Relaxed point defects in AgZn2InTe4 (I-42m)

Each is one defect in a periodic cell, named by the atoms that it adds and removes. Nearby atoms may have rearranged, and its site needn't be the most stable one. Unless it was free, the lattice is the bulk crystal's, which may come from another functional.

One Ag vacancy (Ag7In8Te32Zn16), relaxed in r2SCAN+rVV10:
63
Lattice="-12.5183 0 0 0 -12.5183 0 18.7775 18.7775 12.5255" pbc="T T T"
In -9.443 -9.443 0.042
Ag -6.259 -6.259 0
Ag 0 -6.259 0
In -3.075 -3.075 0.042
Ag -6.259 0 0
Te -1.412 -1.412 1.531
Te 1.412 1.412 1.531
Te -7.821 -7.821 1.66
Te -1.541 -7.824 1.668
Te -4.698 -4.698 1.66
Te 1.541 -4.694 1.668
Te -7.824 -1.541 1.668
Te -4.694 1.541 1.668
Zn -3.121 -6.262 3.121
Zn 3.121 -6.256 3.121
Zn -6.262 -3.121 3.121
Zn -0.053 -3.065 3.074
Zn -3.065 -0.053 3.074
Zn 3.065 0.053 3.074
Zn -6.256 3.121 3.121
Zn 0.053 3.065 3.074
Te -1.578 -4.661 4.576
Te 4.676 -4.676 4.588
Te -4.661 -1.578 4.576
Te 1.585 -1.585 4.581
Te -1.585 1.585 4.581
Te 4.661 1.578 4.576
Te -4.676 4.676 4.588
Te 1.578 4.661 4.576
Ag 3.126 -3.126 6.263
In 0 0 6.251
In 6.259 0 6.263
Ag -3.126 3.126 6.263
Ag 3.133 3.133 6.263
In 0 6.259 6.263
In 6.259 6.259 6.274
Ag 9.385 9.385 6.263
Te 1.583 1.583 7.937
Te 7.837 1.598 7.949
Te 4.674 4.674 7.944
Te 10.92 4.681 7.949
Te 1.598 7.837 7.949
Te 7.844 7.844 7.944
Te 4.681 10.92 7.949
Te 10.935 10.935 7.937
Zn 12.521 3.138 9.404
Zn 12.516 9.38 9.404
Zn 3.138 12.521 9.404
Zn 9.38 12.516 9.404
Zn 6.312 3.194 9.452
Zn 9.324 6.206 9.452
Zn 3.194 6.312 9.452
Zn 6.206 9.324 9.452
Te 14.083 4.719 10.857
Te 10.953 7.8 10.857
Te 7.8 10.953 10.857
Te 14.08 10.957 10.865
Te 4.719 14.083 10.857
Te 10.957 14.08 10.865
Te 7.671 4.847 10.994
Te 4.847 7.671 10.994
In 15.703 9.334 12.484
In 9.334 15.703 12.484
